Relaxed structures from a DFT study of the reaction IrF* → Ir* + F* on Ir(111) precovered with 3.9 CO per nm²

They can include metastable forms and reference structures, such as a clean host or a free molecule. Learned potentials proposed many of the starting structures, and made any amorphous part.

A slab (C4Ir96O4), relaxed in rev-vdW-DF2 with the first 64 atoms held:
104
Lattice="10.9144 0 0 -5.4572 9.4522 0 0 0 27.5" pbc="T T F"
Ir 1.364 0.788 6
Ir 4.093 0.788 6
Ir 6.822 0.788 6
Ir 9.55 0.788 6
Ir 0 3.151 6
Ir 2.729 3.151 6
Ir 5.457 3.151 6
Ir 8.186 3.151 6
Ir -1.364 5.514 6
Ir 1.364 5.514 6
Ir 4.093 5.514 6
Ir 6.822 5.514 6
Ir -2.729 7.877 6
Ir 0 7.877 6
Ir 2.729 7.877 6
Ir 5.457 7.877 6
Ir 0 0 8.228
Ir 2.729 0 8.228
Ir 5.457 0 8.228
Ir 8.186 0 8.228
Ir -1.364 2.363 8.228
Ir 1.364 2.363 8.228
Ir 4.093 2.363 8.228
Ir 6.822 2.363 8.228
Ir -2.729 4.726 8.228
Ir 0 4.726 8.228
Ir 2.729 4.726 8.228
Ir 5.457 4.726 8.228
Ir -4.093 7.089 8.228
Ir -1.364 7.089 8.228
Ir 1.364 7.089 8.228
Ir 4.093 7.089 8.228
Ir 0 1.575 10.456
Ir 2.729 1.575 10.456
Ir 5.457 1.575 10.456
Ir 8.186 1.575 10.456
Ir -1.364 3.938 10.456
Ir 1.364 3.938 10.456
Ir 4.093 3.938 10.456
Ir 6.822 3.938 10.456
Ir -2.729 6.301 10.456
Ir 0 6.301 10.456
Ir 2.729 6.301 10.456
Ir 5.457 6.301 10.456
Ir -4.093 8.665 10.456
Ir -1.364 8.665 10.456
Ir 1.364 8.665 10.456
Ir 4.093 8.665 10.456
Ir 1.364 0.788 12.684
Ir 4.093 0.788 12.684
Ir 6.822 0.788 12.684
Ir 9.55 0.788 12.684
Ir 0 3.151 12.684
Ir 2.729 3.151 12.684
Ir 5.457 3.151 12.684
Ir 8.186 3.151 12.684
Ir -1.364 5.514 12.684
Ir 1.364 5.514 12.684
Ir 4.093 5.514 12.684
Ir 6.822 5.514 12.684
Ir -2.729 7.877 12.684
Ir 0 7.877 12.684
Ir 2.729 7.877 12.684
Ir 5.457 7.877 12.684
Ir 10.91 0.003 14.915
Ir -1.348 2.377 14.911
Ir 1.361 2.373 14.914
Ir 4.088 2.354 14.883
Ir 6.833 2.351 14.892
Ir -2.708 4.726 14.901
Ir 0.003 4.714 14.929
Ir 2.721 4.721 14.903
Ir 5.456 4.73 14.898
Ir -4.085 7.091 14.887
Ir -1.355 7.092 14.911
Ir 1.365 7.078 14.888
Ir 4.094 7.102 14.907
Ir -2.72 9.448 14.908
Ir -0.007 9.438 14.909
Ir 2.744 9.447 14.911
Ir 0.018 1.558 17.069
Ir 2.752 1.565 17.065
Ir 5.468 1.586 17.065
Ir 8.171 1.57 17.062
Ir 4.134 3.928 17.062
Ir 6.807 3.927 17.062
Ir -2.747 6.305 17.064
Ir 0.028 6.31 17.066
Ir 2.736 6.302 17.066
Ir 5.478 6.276 17.066
Ir -4.079 8.648 17.064
Ir 1.379 8.651 17.069
Ir -1.387 3.928 17.301
Ir 1.412 3.928 17.302
Ir -1.347 8.655 17.314
Ir 4.106 8.653 17.309
C -1.549 3.939 19.14
C 1.579 3.933 19.14
C -1.348 8.658 19.157
C 4.116 8.66 19.153
O -1.653 3.947 20.291
O 1.688 3.938 20.291
O -1.346 8.658 20.313
O 4.123 8.665 20.309
